Relaxed structures from a DFT study of the reaction SiH2Cl2(g) → SiH2Cl* + Cl* (dissociative adsorption; SiH2Cl goes to the As atom and Cl to the Si atom) at the two atoms of one dimer (bare Si and bare As) on otherwise H-covered Si(001)-2×1

They can include metastable forms and reference structures, such as a clean host or a free molecule. Learned potentials proposed many of the starting structures, and made any amorphous part.

A slab (AsCl2H48Si112, net moment 1 μB), relaxed in r2SCAN+rVV10 with the first 64 atoms held:
163
Lattice="15.3748 0 0 0 15.3748 0 0 0 27.5" pbc="T T F"
H 1.922 0.789 6
H 5.766 0.789 6
H 9.609 0.789 6
H 13.453 0.789 6
H 1.922 3.055 6
H 5.766 3.055 6
H 9.609 3.055 6
H 13.453 3.055 6
H 1.922 4.633 6
H 5.766 4.633 6
H 9.609 4.633 6
H 13.453 4.633 6
H 1.922 6.899 6
H 5.766 6.899 6
H 9.609 6.899 6
H 13.453 6.899 6
H 1.922 8.476 6
H 5.766 8.476 6
H 9.609 8.476 6
H 13.453 8.476 6
H 1.922 10.742 6
H 5.766 10.742 6
H 9.609 10.742 6
H 13.453 10.742 6
H 1.922 12.32 6
H 5.766 12.32 6
H 9.609 12.32 6
H 13.453 12.32 6
H 1.922 14.586 6
H 5.766 14.586 6
H 9.609 14.586 6
H 13.453 14.586 6
Si 1.922 1.922 6.968
Si 5.766 1.922 6.968
Si 9.609 1.922 6.968
Si 13.453 1.922 6.968
Si 1.922 5.766 6.968
Si 5.766 5.766 6.968
Si 9.609 5.766 6.968
Si 13.453 5.766 6.968
Si 1.922 9.609 6.968
Si 5.766 9.609 6.968
Si 9.609 9.609 6.968
Si 13.453 9.609 6.968
Si 1.922 13.453 6.968
Si 5.766 13.453 6.968
Si 9.609 13.453 6.968
Si 13.453 13.453 6.968
Si 0 1.922 8.327
Si 3.844 1.922 8.327
Si 7.687 1.922 8.327
Si 11.531 1.922 8.327
Si 0 5.766 8.327
Si 3.844 5.766 8.327
Si 7.687 5.766 8.327
Si 11.531 5.766 8.327
Si 0 9.609 8.327
Si 3.844 9.609 8.327
Si 7.687 9.609 8.327
Si 11.531 9.609 8.327
Si 0 13.453 8.327
Si 3.844 13.453 8.327
Si 7.687 13.453 8.327
Si 11.531 13.453 8.327
Si 3.882 0 9.685
Si 7.657 0 9.685
Si 11.572 0.001 9.679
Si 15.351 0.001 9.681
Si 3.884 3.846 9.688
Si 7.654 3.843 9.684
Si 11.572 3.842 9.678
Si 15.348 3.844 9.684
Si 3.881 7.69 9.691
Si 7.641 7.687 9.678
Si 11.56 7.693 9.689
Si 15.345 7.685 9.677
Si 3.879 11.528 9.69
Si 7.642 11.532 9.681
Si 11.558 11.524 9.691
Si 15.34 11.532 9.68
Si 9.619 0.003 10.948
Si 9.616 3.831 10.943
Si 1.929 0.001 10.958
Si 1.928 3.845 10.959
Si 1.92 7.686 10.957
Si 9.581 7.679 10.96
Si 1.918 11.532 10.956
Si 9.581 11.537 10.969
Si 13.462 0.006 11.115
Si 13.457 3.842 11.121
Si 5.774 3.853 11.139
Si 5.774 7.694 11.143
Si 13.458 7.682 11.115
Si 5.773 11.527 11.142
Si 13.45 11.531 11.124
Si 5.77 15.373 11.132
Si 1.93 1.923 12.274
Si 9.621 1.919 12.268
Si 9.62 5.748 12.254
Si 1.93 5.766 12.276
Si 1.905 9.609 12.264
Si 9.627 9.602 12.259
Si 1.93 13.453 12.272
Si 9.624 13.465 12.268
Si 5.773 1.923 12.531
Si 13.462 1.923 12.522
Si 13.46 5.764 12.519
Si 13.451 9.599 12.51
Si 5.772 13.45 12.539
Si 13.468 13.463 12.51
Si 5.781 5.779 12.552
Si 5.779 9.61 12.558
Si 11.421 5.791 13.737
Si 11.411 9.567 13.736
Si 11.448 13.457 13.747
Si 0.116 1.923 13.764
Si 3.74 1.923 13.771
Si 7.811 1.924 13.76
Si 11.433 1.935 13.761
Si 0.11 5.762 13.761
Si 3.737 5.775 13.782
Si 7.841 5.759 13.77
Si 0.095 9.607 13.762
Si 3.71 9.607 13.761
Si 3.735 13.446 13.776
Si 0.113 13.457 13.758
Si 7.819 13.461 13.76
Si 7.466 9.601 14.306
Si 0.72 0 14.984
Si 3.129 -0.001 14.988
Si 8.423 0.006 14.981
Si 10.831 0.003 14.979
Si 0.72 3.844 14.986
Si 3.129 3.845 14.99
Si 8.427 3.832 14.992
Si 10.836 3.865 14.988
Si 8.598 7.633 15.002
Si 0.697 7.684 14.98
Si 3.099 7.695 14.992
Si 0.7 11.533 14.977
Si 3.105 11.523 14.987
Si 10.885 11.515 14.955
Si 8.498 11.601 15.035
As 11.03 7.681 15.172
Cl 6.054 9.495 15.991
H 11.44 11.505 16.341
H 3.66 0.001 16.383
H 7.888 0 16.374
H 0.18 3.844 16.377
H 3.66 3.842 16.385
H 7.86 3.813 16.369
H 11.396 3.857 16.369
H 0.151 7.682 16.369
H 3.601 7.692 16.395
H 0.157 11.537 16.367
H 3.617 11.524 16.387
H 0.18 15.373 16.375
H 11.371 15.372 16.37
H 8.078 11.767 16.457
Si 8.042 7.37 17.271
H 6.688 6.812 17.493
Cl 9.378 5.968 18.036
H 8.242 8.605 18.061
